Relaxed crystal structures

LiPd (Pm-3m), relaxed in PBEsol:
{"group": "Pm-3m", "cell": {"a": 2.939}, "sites": [["Li", "1a", 0, 0, 0], ["Pd", "1b", 0.5, 0.5, 0.5]]}
